Relaxed structures from a DFT study of As on Ga's site at the I2 stacking fault on (0001) in GaN (P63mc)

They can include metastable forms and reference structures, such as a clean host or a free molecule. Learned potentials proposed many of the starting structures, and made any amorphous part.

A guest at one site (AsGa119N120), relaxed in r2SCAN:
240
Lattice="9.551 -5.5143 0 0 11.0286 0 -1.5918 -0.9191 25.9299" pbc="T T T"
Ga 4.782 -2.753 0
Ga 7.968 -2.754 0
Ga 0.007 0.003 0.002
Ga 3.191 0.005 0.003
Ga 1.6 2.759 0.003
Ga 0.007 5.517 0
Ga 1.6 8.276 0
N 6.377 -0.008 1.936
N 4.792 2.766 1.943
N 7.982 2.767 1.934
N 3.183 5.526 1.936
N 6.387 5.528 1.934
N 4.786 -2.75 1.952
N 7.975 -2.752 1.952
N 0.011 0.005 1.954
N 3.194 0.01 1.958
N 1.607 2.76 1.958
N 0.012 5.519 1.952
N 1.605 8.281 1.952
Ga 6.38 -3.669 2.592
Ga 1.601 -0.912 2.596
Ga 4.785 -0.912 2.593
Ga 7.971 -0.914 2.591
Ga 0.012 1.842 2.596
Ga 6.396 1.835 2.558
Ga 3.206 1.85 2.599
Ga 1.603 4.599 2.593
Ga 4.788 4.62 2.558
Ga 7.967 4.599 2.592
Ga 0.013 7.359 2.592
Ga 3.194 7.358 2.591
N 6.383 -3.659 4.54
N 7.975 -0.914 4.543
N 6.422 1.818 4.481
N 7.966 4.598 4.544
N 4.786 4.651 4.481
N 0.023 7.356 4.54
N 3.197 7.362 4.543
N 1.603 -0.908 4.553
N 4.778 -0.906 4.554
N 0.016 1.841 4.553
N 3.224 1.861 4.566
N 1.606 4.59 4.554
Ga 4.871 2.812 5.119
Ga 4.788 -2.749 5.183
Ga 7.97 -2.747 5.185
Ga 0.001 0 5.189
Ga 3.19 0.019 5.178
Ga 6.381 0.013 5.174
Ga 1.612 2.752 5.179
Ga 7.972 2.757 5.193
Ga 0.014 5.52 5.183
Ga 3.203 5.518 5.174
Ga 6.374 5.524 5.193
Ga 1.607 8.275 5.185
N 5.277 3.046 6.903
N 4.775 -2.725 7.139
N 7.968 -2.719 7.137
N -0.007 -0.005 7.143
N 6.368 0.018 7.133
N 8.083 2.747 7.14
N 0.028 5.497 7.139
N 3.2 5.505 7.133
N 6.421 5.625 7.14
N 1.63 8.259 7.137
N 3.118 -0.004 7.174
N 1.556 2.701 7.174
Ga 6.445 1.876 7.741
Ga 4.848 4.642 7.741
Ga 6.379 -3.617 7.786
Ga 1.542 -0.957 7.8
Ga 4.781 -0.9 7.788
Ga 7.967 -0.898 7.779
Ga -0.057 1.812 7.8
As 3.206 1.85 7.802
Ga 1.612 4.589 7.788
Ga 7.943 4.585 7.757
Ga 0.058 7.332 7.786
Ga 3.207 7.347 7.779
N 6.346 -3.673 9.741
N 1.557 -0.95 9.746
N 4.751 -0.921 9.738
N 7.942 -0.922 9.734
N -0.043 1.822 9.746
N 6.345 1.83 9.71
N 1.579 4.574 9.738
N 4.758 4.578 9.71
N 7.936 4.581 9.722
N -0.008 7.331 9.741
N 3.173 7.338 9.734
N 3.086 1.781 9.781
Ga 4.754 2.744 10.348
Ga 4.757 -2.765 10.378
Ga 7.927 -2.757 10.385
Ga 3.143 -0.058 10.405
Ga -0.032 -0.02 10.379
Ga 6.35 0.002 10.366
Ga 7.943 2.745 10.359
Ga 1.522 2.75 10.405
Ga -0.015 5.501 10.378
Ga 3.177 5.497 10.366
Ga 6.349 5.505 10.359
Ga 1.577 8.242 10.385
N 4.756 -2.766 12.331
N 7.938 -2.764 12.335
N -0.021 -0.013 12.33
N 3.161 -0.021 12.346
N 6.349 -0.007 12.322
N 1.563 2.747 12.346
N 4.749 2.741 12.305
N 7.941 2.745 12.317
N -0.016 5.501 12.331
N 3.169 5.501 12.322
N 6.348 5.503 12.317
N 1.576 8.255 12.335
Ga 7.937 -4.606 12.968
Ga 3.165 -1.858 12.984
Ga 6.347 -1.844 12.971
Ga 1.568 0.905 12.977
Ga 4.757 0.907 12.965
Ga 7.942 0.91 12.965
Ga -0.026 3.669 12.984
Ga 3.165 3.665 12.965
Ga 6.347 3.663 12.954
Ga 1.577 6.417 12.971
Ga 4.76 6.422 12.965
Ga -0.02 9.176 12.968
N 7.943 -4.604 14.92
N 3.169 -1.849 14.931
N 6.352 -1.844 14.923
N 1.576 0.909 14.926
N 4.761 0.912 14.918
N 7.945 0.911 14.919
N -0.016 3.668 14.931
N 3.171 3.666 14.918
N 6.351 3.666 14.909
N 1.58 6.422 14.923
N 4.762 6.424 14.919
N -0.015 9.18 14.92
Ga 6.353 -3.684 15.564
Ga 1.576 -0.929 15.568
Ga 4.761 -0.926 15.567
Ga 7.943 -0.925 15.568
Ga -0.016 1.828 15.568
Ga 3.17 1.829 15.564
Ga 6.354 1.831 15.561
Ga 1.58 4.585 15.567
Ga 4.763 4.586 15.561
Ga 7.943 4.585 15.56
Ga -0.013 7.342 15.564
Ga 3.171 7.34 15.568
N 6.358 -3.682 17.514
N 1.582 -0.925 17.516
N 4.766 -0.924 17.516
N 7.949 -0.924 17.517
N -0.01 1.831 17.516
N 3.175 1.832 17.514
N 6.358 1.833 17.511
N 1.584 4.588 17.516
N 4.767 4.589 17.511
N 7.949 4.589 17.511
N -0.009 7.346 17.514
N 3.175 7.345 17.517
Ga 7.95 -4.602 18.154
Ga 3.175 -1.844 18.155
Ga 6.358 -1.844 18.156
Ga 1.583 0.913 18.156
Ga 4.767 0.914 18.155
Ga 7.95 0.914 18.155
Ga -0.009 3.67 18.155
Ga 3.176 3.67 18.155
Ga 6.359 3.67 18.154
Ga 1.583 6.427 18.156
Ga 4.768 6.427 18.155
Ga -0.01 9.184 18.154
N 7.955 -4.599 20.104
N 3.18 -1.841 20.105
N 6.363 -1.841 20.105
N 1.588 0.916 20.105
N 4.772 0.916 20.105
N 7.956 0.917 20.105
N -0.004 3.673 20.105
N 3.18 3.673 20.105
N 6.364 3.673 20.104
N 1.588 6.43 20.105
N 4.772 6.43 20.105
N -0.004 9.188 20.104
Ga 6.365 -3.679 20.746
Ga 1.588 -0.922 20.746
Ga 4.772 -0.922 20.746
Ga 7.956 -0.922 20.745
Ga -0.004 1.835 20.746
Ga 3.18 1.835 20.746
Ga 6.364 1.835 20.746
Ga 1.588 4.592 20.746
Ga 4.772 4.593 20.746
Ga 7.956 4.593 20.746
Ga 3.181 7.35 20.745
Ga -0.003 7.35 20.746
N 6.37 -3.677 22.695
N 1.593 -0.919 22.696
N 4.777 -0.92 22.696
N 7.961 -0.919 22.694
N 0.001 1.837 22.696
N 3.185 1.838 22.696
N 6.37 1.838 22.695
N 1.593 4.596 22.696
N 4.777 4.596 22.695
N 7.962 4.596 22.695
N 0.002 7.354 22.695
N 3.185 7.353 22.694
Ga 7.962 -4.595 23.339
Ga 3.184 -1.838 23.336
Ga 6.371 -1.838 23.336
Ga 1.593 0.919 23.338
Ga 4.778 0.919 23.336
Ga 7.963 0.919 23.335
Ga 0.001 3.675 23.336
Ga 3.186 3.677 23.336
Ga 6.371 3.677 23.333
Ga 1.594 6.435 23.336
Ga 4.778 6.436 23.335
Ga 0.002 9.192 23.339
N 7.967 -4.593 25.291
N 3.186 -1.835 25.286
N 6.377 -1.836 25.285
N 1.598 0.922 25.288
N 4.784 0.921 25.285
N 7.97 0.92 25.285
N 0.004 3.676 25.286
N 3.19 3.681 25.285
N 6.377 3.681 25.281
N 1.599 6.439 25.285
N 4.783 6.441 25.285
N 0.007 9.195 25.291
Ga 4.782 -0.921 25.92
Ga 3.191 1.842 25.924
Ga 6.38 1.843 25.919
Ga 1.594 4.601 25.92
Ga 4.787 4.602 25.919

A guest at one site (AsGa119N120), relaxed in r2SCAN:
240
Lattice="9.551 -5.5143 0 0 11.0286 0 -1.5918 -0.9191 25.9299" pbc="T T T"
Ga 3.176 0.004 0
Ga 6.36 0.002 -0.002
Ga 4.766 2.759 0
N 4.762 -2.748 1.948
N 7.936 -2.748 1.93
N -0.011 -0.009 1.932
N 1.575 2.765 1.94
N 7.943 2.761 1.948
N -0.021 5.527 1.93
N 3.184 5.525 1.932
N 6.355 5.518 1.948
N 1.581 8.277 1.948
N 3.172 0.009 1.954
N 6.356 0.005 1.95
N 4.76 2.759 1.955
Ga 6.353 -3.671 2.588
Ga 1.581 -0.913 2.59
Ga 4.765 -0.913 2.592
Ga 7.951 -0.916 2.588
Ga -0.029 1.834 2.554
Ga 3.161 1.849 2.595
Ga 6.355 1.841 2.592
Ga 1.579 4.619 2.554
Ga 4.763 4.599 2.59
Ga 7.947 4.599 2.587
Ga -0.014 7.359 2.588
Ga 3.172 7.358 2.587
N 6.343 -3.674 4.536
N 4.764 -0.909 4.549
N 7.952 -0.917 4.54
N -0.055 1.818 4.478
N 6.351 1.84 4.549
N 1.58 4.65 4.478
N 7.943 4.6 4.54
N -0.016 7.369 4.536
N 3.17 7.361 4.54
N 1.588 -0.906 4.55
N 3.142 1.86 4.562
N 4.761 4.589 4.55
Ga 1.496 2.811 5.115
Ga 4.759 -2.755 5.181
Ga 7.946 -2.758 5.189
Ga -0.014 0.013 5.17
Ga 3.177 0.018 5.175
Ga 6.366 -0.001 5.185
Ga 4.755 2.751 5.175
Ga 7.947 2.767 5.181
Ga -0.008 5.523 5.189
Ga 3.164 5.517 5.17
Ga 6.352 5.519 5.179
Ga 1.578 8.279 5.179
N 1.09 3.045 6.9
N 4.737 -2.771 7.134
N 7.835 -2.768 7.136
N -0.001 0.017 7.13
N 6.374 -0.006 7.139
N 7.95 2.794 7.134
N 3.167 5.504 7.13
N 6.338 5.496 7.136
N -0.054 5.624 7.136
N 1.592 8.303 7.136
N 3.249 -0.005 7.17
N 4.811 2.701 7.17
Ga -0.078 1.875 7.738
Ga 1.519 4.641 7.737
Ga 6.308 -3.698 7.782
Ga 4.825 -0.958 7.796
Ga 1.585 -0.9 7.785
Ga 7.975 -0.93 7.753
As 3.161 1.849 7.798
Ga 6.424 1.812 7.796
Ga 4.754 4.588 7.785
Ga 7.951 4.616 7.775
Ga 3.16 7.346 7.775
Ga -0.013 7.411 7.782
N 6.374 -3.698 9.737
N 4.809 -0.951 9.743
N 1.615 -0.922 9.734
N 7.981 -0.934 9.718
N 0.022 1.83 9.706
N 6.41 1.822 9.743
N 1.608 4.578 9.706
N 4.788 4.573 9.734
N 7.976 4.591 9.73
N 3.193 7.337 9.73
N 0.021 7.355 9.737
N 3.28 1.78 9.777
Ga 1.612 2.743 10.344
Ga 4.79 -2.787 10.381
Ga 7.975 -2.77 10.355
Ga 3.223 -0.059 10.401
Ga 0.017 0.001 10.362
Ga 6.399 -0.02 10.375
Ga 4.844 2.749 10.401
Ga 7.991 2.756 10.381
Ga 0.017 5.504 10.355
Ga 3.19 5.497 10.362
Ga 6.382 5.5 10.374
Ga 1.609 8.263 10.374
N 4.791 -2.774 12.332
N 7.977 -2.77 12.313
N 0.018 -0.008 12.318
N 3.205 -0.022 12.342
N 6.388 -0.014 12.327
N 1.617 2.74 12.301
N 4.804 2.746 12.342
N 7.98 2.749 12.332
N 0.018 5.503 12.313
N 3.198 5.5 12.318
N 6.383 5.5 12.327
N 1.61 8.262 12.327
Ga 0.02 3.663 12.95
Ga 7.976 -4.605 12.961
Ga 3.201 -1.859 12.98
Ga 6.386 -1.854 12.964
Ga 1.609 0.907 12.961
Ga 4.798 0.904 12.973
Ga 7.98 0.907 12.964
Ga 3.201 3.664 12.961
Ga 6.392 3.668 12.981
Ga 1.607 6.421 12.961
Ga 4.789 6.416 12.967
Ga 0.02 9.184 12.967
N 7.972 -4.604 14.915
N 3.197 -1.85 14.927
N 6.382 -1.849 14.916
N 1.605 0.911 14.914
N 4.791 0.908 14.922
N 7.974 0.909 14.916
N 0.015 3.665 14.905
N 3.196 3.665 14.914
N 6.383 3.667 14.928
N 1.604 6.423 14.915
N 4.787 6.421 14.919
N 0.015 9.184 14.919
Ga 6.379 -3.687 15.56
Ga 1.605 -0.926 15.563
Ga 4.791 -0.93 15.564
Ga 7.974 -0.93 15.556
Ga 0.013 1.83 15.557
Ga 3.197 1.828 15.56
Ga 6.382 1.827 15.564
Ga 1.603 4.585 15.557
Ga 4.787 4.584 15.563
Ga 7.974 4.588 15.564
Ga 0.014 7.344 15.56
Ga 3.195 7.34 15.564
N 6.375 -3.684 17.51
N 1.6 -0.925 17.512
N 4.785 -0.926 17.512
N 7.969 -0.927 17.507
N 0.008 1.832 17.508
N 3.192 1.831 17.51
N 6.376 1.831 17.512
N 1.6 4.588 17.507
N 4.783 4.588 17.512
N 7.968 4.589 17.513
N 0.009 7.346 17.51
N 3.191 7.344 17.513
Ga 7.968 -4.601 18.151
Ga 3.192 -1.845 18.151
Ga 6.376 -1.845 18.151
Ga 1.599 0.913 18.151
Ga 4.783 0.912 18.151
Ga 7.968 0.912 18.15
Ga 0.008 3.669 18.15
Ga 3.19 3.669 18.151
Ga 6.376 3.67 18.151
Ga 1.599 6.426 18.151
Ga 4.783 6.426 18.152
Ga 0.008 9.184 18.152
N 7.963 -4.599 20.101
N 3.186 -1.842 20.101
N 6.371 -1.842 20.101
N 1.595 0.916 20.101
N 4.778 0.915 20.101
N 7.962 0.915 20.1
N 0.003 3.672 20.1
N 3.186 3.672 20.101
N 6.371 3.672 20.101
N 1.595 6.429 20.101
N 4.778 6.43 20.101
N 0.003 9.187 20.101
Ga 6.37 -3.68 20.742
Ga 1.595 -0.922 20.742
Ga 4.777 -0.922 20.741
Ga 7.962 -0.922 20.741
Ga 0.003 1.835 20.742
Ga 3.186 1.834 20.742
Ga 6.369 1.834 20.741
Ga 1.594 4.592 20.742
Ga 4.778 4.591 20.741
Ga 7.962 4.592 20.742
Ga 0.002 7.349 20.741
Ga 3.186 7.349 20.741
N 6.364 -3.677 22.691
N 1.59 -0.919 22.692
N 4.772 -0.919 22.691
N 7.957 -0.919 22.691
N -0.002 1.837 22.692
N 3.181 1.837 22.692
N 6.364 1.837 22.691
N 1.59 4.595 22.692
N 4.773 4.594 22.69
N 7.957 4.594 22.692
N -0.002 7.352 22.69
N 3.181 7.353 22.691
Ga 7.956 -4.596 23.332
Ga 3.181 -1.838 23.335
Ga 6.363 -1.838 23.329
Ga 1.59 0.918 23.334
Ga 4.772 0.918 23.335
Ga 7.956 0.921 23.331
Ga -0.003 3.676 23.332
Ga 3.182 3.674 23.332
Ga 6.363 3.675 23.331
Ga 1.589 6.434 23.332
Ga 4.771 6.432 23.331
Ga -0.001 9.19 23.332
N 7.95 -4.594 25.281
N 3.176 -1.834 25.286
N 6.357 -1.834 25.277
N 1.585 0.921 25.284
N 4.767 0.921 25.286
N 7.951 0.926 25.281
N -0.007 3.681 25.282
N 3.179 3.675 25.282
N 6.358 3.677 25.281
N 1.584 6.438 25.281
N 4.764 6.434 25.281
N -0.003 9.192 25.282
Ga 6.354 -3.672 25.915
Ga 7.947 -0.913 25.915
Ga -0.008 1.841 25.92
Ga 6.358 1.841 25.926
Ga 1.589 4.6 25.917
Ga 4.767 4.597 25.926
Ga 7.952 4.592 25.916
Ga -0.008 7.355 25.926
Ga 3.175 7.356 25.926

A guest at one site (AsGa119N120), relaxed in r2SCAN:
240
Lattice="9.551 -5.5143 0 0 11.0286 0 -1.5918 -0.9191 25.9299" pbc="T T T"
Ga 7.929 -2.756 0.012
Ga 3.147 -0.055 0.031
Ga 9.537 -0.01 0.005
Ga 1.525 2.753 0.031
Ga 9.521 5.498 0.008
Ga 1.577 8.246 0.012
Ga 4.759 8.265 0.005
N 6.35 -0.008 1.948
N 4.751 2.743 1.931
N 7.942 2.747 1.944
N 3.168 5.504 1.948
N 6.349 5.505 1.944
N 4.758 -2.765 1.955
N 7.94 -2.763 1.96
N -0.018 -0.01 1.958
N 3.165 -0.019 1.97
N 1.565 2.751 1.97
N -0.016 5.504 1.955
N 1.577 8.259 1.96
Ga 6.349 -3.687 2.593
Ga 1.569 -0.934 2.604
Ga 4.764 -0.93 2.6
Ga 7.942 -0.925 2.596
Ga -0.025 1.827 2.604
Ga 3.163 1.827 2.589
Ga 6.348 1.831 2.584
Ga 1.577 4.592 2.6
Ga 4.759 4.583 2.584
Ga 7.939 4.584 2.59
Ga -0.019 7.343 2.593
Ga 3.17 7.341 2.596
N 6.354 -3.684 4.543
N 4.765 -0.926 4.548
N 7.946 -0.925 4.545
N 3.171 1.831 4.54
N 6.353 1.833 4.536
N 1.58 4.59 4.548
N 4.763 4.586 4.536
N 7.945 4.588 4.541
N -0.014 7.346 4.543
N 3.172 7.345 4.545
N 1.577 -0.927 4.551
N -0.015 1.83 4.551
Ga 4.764 -2.764 5.186
Ga 7.945 -2.763 5.187
Ga -0.015 -0.008 5.188
Ga 3.171 -0.006 5.185
Ga 6.356 -0.004 5.185
Ga 1.58 2.751 5.185
Ga 4.763 2.75 5.182
Ga 7.945 2.75 5.182
Ga -0.013 5.509 5.186
Ga 3.174 5.507 5.185
Ga 6.354 5.506 5.182
Ga 1.579 8.262 5.187
N 4.768 -2.761 7.136
N 7.951 -2.761 7.136
N -0.009 -0.005 7.137
N 3.176 -0.004 7.135
N 6.36 -0.003 7.135
N 1.584 2.753 7.135
N 4.768 2.753 7.133
N 7.951 2.753 7.133
N -0.007 5.51 7.136
N 3.177 5.51 7.135
N 6.359 5.51 7.133
N 1.584 8.267 7.136
Ga 6.36 -3.68 7.776
Ga 1.585 -0.923 7.776
Ga 4.769 -0.922 7.775
Ga 7.952 -0.922 7.776
Ga -0.007 1.834 7.776
Ga 3.177 1.835 7.775
Ga 6.36 1.835 7.776
Ga 1.585 4.591 7.775
Ga 4.769 4.591 7.776
Ga 7.951 4.591 7.776
Ga -0.008 7.349 7.776
Ga 3.177 7.348 7.776
N 6.365 -3.677 9.725
N 1.59 -0.92 9.726
N 4.773 -0.919 9.725
N 7.957 -0.92 9.726
N -0.002 1.837 9.726
N 3.182 1.837 9.725
N 6.365 1.838 9.725
N 1.59 4.594 9.725
N 4.774 4.594 9.725
N 7.957 4.594 9.726
N -0.002 7.351 9.725
N 3.181 7.352 9.726
Ga 4.773 -2.757 10.364
Ga 7.957 -2.758 10.365
Ga -0.002 -0.001 10.366
Ga 3.182 0 10.365
Ga 6.366 0 10.365
Ga 1.59 2.756 10.365
Ga 4.774 2.757 10.365
Ga 7.958 2.756 10.365
Ga -0.001 5.513 10.364
Ga 3.182 5.514 10.365
Ga 6.366 5.514 10.365
Ga 1.59 8.271 10.365
N 4.778 -2.753 12.316
N 7.962 -2.756 12.316
N 0.003 0.002 12.318
N 3.186 0.003 12.317
N 6.371 0.002 12.316
N 1.595 2.759 12.317
N 4.779 2.76 12.316
N 7.964 2.759 12.317
N 0.005 5.515 12.316
N 3.187 5.517 12.316
N 6.371 5.518 12.317
N 1.594 8.274 12.316
Ga 7.963 -4.593 12.961
Ga 3.185 -1.835 12.958
Ga 6.372 -1.836 12.958
Ga 1.595 0.921 12.96
Ga 4.78 0.922 12.958
Ga 7.965 0.92 12.958
Ga 0.003 3.677 12.958
Ga 3.188 3.679 12.958
Ga 6.373 3.68 12.955
Ga 1.596 6.437 12.958
Ga 4.779 6.438 12.958
Ga 0.004 9.193 12.961
N 7.969 -4.59 14.915
N 3.188 -1.833 14.91
N 6.378 -1.834 14.909
N 1.6 0.924 14.912
N 4.786 0.923 14.909
N 7.972 0.922 14.909
N 0.006 3.678 14.91
N 3.192 3.683 14.909
N 6.379 3.683 14.905
N 1.6 6.441 14.909
N 4.784 6.443 14.909
N 0.009 9.197 14.915
Ga 4.784 -0.919 15.547
Ga 6.381 1.846 15.546
Ga 1.596 4.603 15.547
Ga 4.789 4.604 15.546
Ga 6.378 -3.67 15.557
Ga 1.6 -0.912 15.56
Ga 7.968 -0.914 15.556
Ga 0.01 1.843 15.56
Ga 3.193 1.844 15.551
Ga 7.968 4.601 15.558
Ga 0.01 7.359 15.557
Ga 3.192 7.358 15.556
N 6.384 -3.669 17.508
N 1.604 -0.907 17.515
N 4.787 -0.925 17.493
N 7.972 -0.913 17.508
N 0.016 1.843 17.515
N 3.202 1.849 17.5
N 6.391 1.85 17.49
N 1.592 4.609 17.493
N 4.797 4.611 17.49
N 7.971 4.603 17.51
N 0.014 7.364 17.508
N 3.195 7.361 17.508
Ga 3.195 -1.829 18.149
Ga 6.38 -1.831 18.147
Ga 4.805 0.918 18.114
Ga 7.974 0.928 18.148
Ga 0.013 3.682 18.15
Ga 3.197 3.703 18.114
Ga 6.376 3.682 18.148
Ga 1.604 6.442 18.147
Ga 4.79 6.443 18.148
Ga 7.972 -4.59 18.152
Ga 1.615 0.933 18.155
Ga 0.011 9.2 18.151
N 4.831 0.902 20.038
N 3.196 3.734 20.038
N 7.977 -4.59 20.109
N 3.188 -1.823 20.11
N 6.384 -1.831 20.099
N 1.634 0.944 20.122
N 7.984 0.924 20.096
N 0.015 3.673 20.11
N 6.375 3.681 20.099
N 1.606 6.445 20.099
N 4.792 6.453 20.096
N 0.012 9.204 20.109
Ga 6.38 -3.664 20.741
Ga 1.599 -0.899 20.734
Ga 4.791 -0.903 20.73
Ga 7.975 -0.911 20.739
Ga 0.022 1.835 20.734
Ga 6.382 1.84 20.749
Ga 3.281 1.895 20.676
Ga 1.613 4.601 20.73
Ga 4.784 4.607 20.749
Ga 7.962 4.597 20.745
Ga 0.017 7.358 20.741
Ga 3.198 7.363 20.739
N 3.684 2.128 22.461
N 6.378 -3.636 22.694
N 1.528 -0.923 22.729
N 4.778 -0.899 22.69
N 7.989 -0.934 22.695
N -0.034 1.785 22.73
N 6.492 1.831 22.696
N 1.61 4.588 22.69
N 7.954 4.593 22.698
N 4.831 4.708 22.696
N 0.039 7.342 22.694
N 3.185 7.386 22.695
Ga 3.191 -1.817 23.344
Ga 6.377 -1.815 23.335
Ga 8.018 0.901 23.342
Ga 4.854 0.959 23.298
Ga 0.022 3.673 23.344
Ga 3.257 3.725 23.298
Ga 6.353 3.668 23.314
Ga 1.616 6.43 23.335
Ga 4.789 6.494 23.342
Ga 7.904 -4.619 23.355
As 1.617 0.933 23.357
Ga -0.049 9.155 23.355
N 7.919 -4.609 25.302
N 3.161 -1.839 25.293
N 6.352 -1.84 25.29
N 1.498 0.865 25.337
N 4.755 0.913 25.267
N 7.952 0.901 25.297
N -0.012 3.658 25.293
N 3.167 3.662 25.267
N 6.347 3.665 25.279
N 1.582 6.421 25.29
N 4.756 6.437 25.297
N -0.033 9.163 25.302
Ga 4.759 -0.917 25.924
Ga 3.165 1.828 25.906
Ga 6.352 1.828 25.918
Ga 1.585 4.581 25.924
Ga 4.759 4.587 25.918
